Relaxed crystal structures

Os5B6 (P63/mmc), relaxed in r2SCAN:
{"group": "P6_3/mmc", "cell": {"a": 2.9, "c": 30.07}, "sites": [["Os", "2c", "1/3", "2/3", 0.25], ["Os", "4f", "1/3", "2/3", 0.1551], ["Os", "4f", "1/3", "2/3", 0.0603], ["B", "4f", "1/3", "2/3", 0.7026], ["B", "4f", "1/3", "2/3", 0.6083], ["B", "4f", "1/3", "2/3", 0.5129]]}

Re5B6 (P63/mmc), relaxed in r2SCAN:
{"group": "P6_3/mmc", "cell": {"a": 2.894, "c": 30.835}, "sites": [["Re", "2c", "1/3", "2/3", 0.25], ["Re", "4f", "1/3", "2/3", 0.1552], ["Re", "4f", "1/3", "2/3", 0.0604], ["B", "4f", "1/3", "2/3", 0.7027], ["B", "4f", "1/3", "2/3", 0.608], ["B", "4f", "1/3", "2/3", 0.5116]]}

Re5B6 (P63/mmc), relaxed in PBEsol:
{"group": "P6_3/mmc", "cell": {"a": 2.881, "c": 30.792}, "sites": [["Re", "2c", "1/3", "2/3", 0.25], ["Re", "4f", "1/3", "2/3", 0.1553], ["Re", "4f", "1/3", "2/3", 0.0604], ["B", "4f", "1/3", "2/3", 0.7027], ["B", "4f", "1/3", "2/3", 0.608], ["B", "4f", "1/3", "2/3", 0.5117]]}

W5B6 (P63/mmc), relaxed in r2SCAN:
{"group": "P6_3/mmc", "cell": {"a": 2.948, "c": 31.893}, "sites": [["W", "2c", "1/3", "2/3", 0.25], ["W", "4f", "1/3", "2/3", 0.1551], ["W", "4f", "1/3", "2/3", 0.0606], ["B", "4f", "1/3", "2/3", 0.7025], ["B", "4f", "1/3", "2/3", 0.6077], ["B", "4f", "1/3", "2/3", 0.5097]]}

Re5B6 (Cmmm), relaxed in r2SCAN:
{"group": "Cmmm", "cell": {"a": 2.921, "b": 20.973, "c": 3.464}, "sites": [["Re", "2a", 0, 0, 0], ["Re", "4i", 0, 0.3865, 0], ["Re", "4j", 0, 0.1965, 0.5], ["B", "4i", 0, 0.2763, 0], ["B", "4j", 0, 0.0896, 0.5], ["B", "4j", 0, 0.4579, 0.5]]}
